Relaxed structures: Fddd TiSi2(010) on R-3m Sb2Te3(0001)

3 cells of TiSi2(010) on 4 of Sb2Te3(0001), with [301] along [1-210]; the film is strained by +3.5% and +0.7% in the plane and −0.1% along its normal. The learned potential PET-MAD placed the film on the substrate, for up to three pairs of terminations. DFT then relaxed up to 6 Å on each side of the interface, with the rest of the substrate held and the rest of the film rigid, and the same atoms of each slab alone.

The strained slab of Fddd TiSi2(010) alone (36 Si and 18 Ti atoms), relaxed in r2SCAN+rVV10:
54
Lattice="8.5641 0 0 -4.2821 7.4168 0 0 0 25.6" pbc="T T F"
Si 7.62 1.317 7.171
Si 3.338 3.789 7.171
Si -0.944 6.262 7.171
Ti 1.342 0.417 7.737
Ti 5.624 2.889 7.737
Ti 1.342 5.361 7.737
Si 5.485 0.42 8.301
Si 1.203 2.892 8.301
Si -3.079 5.364 8.301
Si 3.432 1.752 8.846
Si -0.85 4.224 8.847
Si 3.432 6.697 8.846
Ti -0.845 1.734 9.78
Ti 3.437 4.206 9.78
Ti -0.845 6.678 9.78
Si 1.28 0.469 10.442
Si 5.562 2.942 10.442
Si 1.28 5.414 10.442
Si 5.563 0.479 11.017
Si 1.281 2.952 11.017
Si -3.001 5.424 11.017
Ti 3.425 1.726 11.68
Ti -0.858 4.198 11.68
Ti 3.424 6.67 11.68
Si -0.854 1.723 12.486
Si 3.428 4.195 12.486
Si -0.854 6.668 12.486
Si 1.287 0.486 13.118
Si 5.569 2.959 13.118
Si 1.287 5.431 13.118
Ti 5.568 0.489 13.836
Ti 1.286 2.962 13.836
Ti -2.996 5.434 13.836
Si 3.429 1.723 14.511
Si -0.854 4.195 14.511
Si 3.429 6.667 14.511
Si -0.866 1.713 15.091
Si 3.416 4.186 15.091
Si -0.866 6.658 15.091
Ti 1.287 0.503 15.845
Ti 5.569 2.975 15.845
Ti 1.287 5.448 15.845
Si 5.581 0.482 16.67
Si 1.299 2.955 16.67
Si -2.983 5.427 16.67
Si 3.352 1.714 17.019
Si -0.93 4.186 17.019
Si 3.352 6.658 17.019
Ti -0.826 1.692 17.808
Ti 3.456 4.164 17.808
Ti -0.826 6.636 17.808
Si 5.237 2.241 18.402
Si 0.955 4.713 18.402
Si -3.327 7.185 18.402
